Relaxed crystal structures

Cu9SbAs2S12 (I-42m), relaxed in HSE06:
{"group": "I-42m", "cell": {"a": 5.338, "c": 31.795}, "sites": [["Cu", "2a", 0, 0, 0], ["Cu", "4d", 0, 0.5, 0.25], ["Cu", "4e", 0, 0, 0.3315], ["Cu", "8h", 0, 0.5, 0.0864], ["Sb", "2b", 0, 0, 0.5], ["As", "4e", 0, 0, 0.168], ["S", "8i", 0.2462, 0.2462, 0.0443], ["S", "8i", 0.2387, 0.2387, 0.2086], ["S", "8i", 0.2595, 0.2595, 0.3722]]}

Cu4CdZnSn2S8 (P-42m), relaxed in HSE06:
{"group": "P-42m", "cell": {"a": 5.519, "c": 10.958}, "sites": [["Cu", "4m", 0, 0.5, 0.2552], ["Cd", "1a", 0, 0, 0], ["Zn", "1b", 0.5, 0.5, 0.5], ["Sn", "1c", 0, 0, 0.5], ["Sn", "1d", 0.5, 0.5, 0], ["S", "4n", 0.2588, 0.2588, 0.1383], ["S", "4n", 0.2531, 0.2531, 0.6281]]}

Cu4CdZnSn2S8 (C2), relaxed in HSE06:
{"group": "C2", "cell": {"a": 12.257, "b": 5.519, "c": 11.043, "beta": 116.77}, "sites": [["Cd", "2a", 0, 0, 0], ["Zn", "2b", 0, -0.0031, 0.5], ["Sn", "4c", -0.0013, 0.4982, 0.2557], ["Cu", "4c", 0.7487, 0.4972, 0.8704], ["Cu", "4c", 0.7513, 0.4983, 0.3795], ["S", "4c", 0.8621, 0.2623, 0.0623], ["S", "4c", 0.8649, 0.7381, 0.7991], ["S", "4c", 0.8714, 0.2397, 0.5576], ["S", "4c", 0.8689, 0.7523, 0.3151]]}

Cu2InGaS4 (I-42m), relaxed in HSE06:
{"group": "I-42m", "cell": {"a": 5.441, "c": 10.898}, "sites": [["Cu", "4d", 0, 0.5, 0.25], ["In", "2a", 0, 0, 0], ["Ga", "2b", 0, 0, 0.5], ["S", "8i", 0.2354, 0.2354, 0.37]]}

Cu2InGaS4 (I-4), relaxed in HSE06:
{"group": "I-4", "cell": {"a": 5.456, "c": 10.872}, "sites": [["Cu", "2a", 0, 0, 0], ["Cu", "2c", 0, 0.5, 0.25], ["In", "2b", 0, 0, 0.5], ["Ga", "2d", 0, 0.5, 0.75], ["S", "8g", 0.2425, 0.2347, 0.1312]]}

Cu2HgSiS4 (Pmn21), relaxed in HSE06:
{"group": "Pmn2_1", "cell": {"a": 7.627, "b": 6.518, "c": 6.29}, "sites": [["Cu", "4b", 0.2483, 0.1742, 0], ["Hg", "2a", 0, 0.3496, 0.4996], ["Si", "2a", 0, 0.6799, 0.0063], ["S", "2a", 0, 0.3627, 0.0954], ["S", "2a", 0, 0.7067, 0.667], ["S", "4b", 0.2231, 0.838, 0.132]]}

Cu2ZnIn2S5 (Cm), relaxed in HSE06:
{"group": "Cm", "cell": {"a": 20.364, "b": 3.933, "c": 5.51, "beta": 105.71}, "sites": [["Cu", "2a", 0, 0, 0], ["Cu", "2a", 0.1998, 0, 0.2042], ["Zn", "2a", 0.4062, 0, 0.4156], ["In", "2a", 0.597, 0, 0.6047], ["In", "2a", 0.802, 0, 0.8189], ["S", "2a", 0.1006, 0, 0.3352], ["S", "2a", 0.3012, 0, 0.5393], ["S", "2a", 0.4972, 0, 0.7715], ["S", "2a", 0.7001, 0, 0.9761], ["S", "2a", 0.9055, 0, 0.1743]]}

Cu2ZnIn2S5 (C2221), relaxed in HSE06:
{"group": "C222_1", "cell": {"a": 27.813, "b": 5.529, "c": 5.518}, "sites": [["Zn", "4a", 0.7499, 0, 0], ["Cu", "4a", 0.3481, 0, 0], ["Cu", "4a", 0.9495, 0, 0], ["In", "4a", 0.1517, 0, 0], ["In", "4a", 0.5506, 0, 0], ["S", "4b", 0, 0.229, 0.25], ["S", "8c", 0.8988, 0.7502, 0.2286], ["S", "8c", 0.7977, 0.26, 0.2394]]}

Cu2CdSiS4 (Pmn21), relaxed in HSE06:
{"group": "Pmn2_1", "cell": {"a": 7.642, "b": 6.509, "c": 6.269}, "sites": [["Cu", "4b", 0.2478, 0.1756, 0], ["Cd", "2a", 0, 0.3487, 0.4953], ["Si", "2a", 0, 0.6803, 0.9934], ["S", "2a", 0, 0.3638, 0.9012], ["S", "2a", 0, 0.7053, 0.3338], ["S", "4b", 0.2235, 0.8378, 0.8692]]}
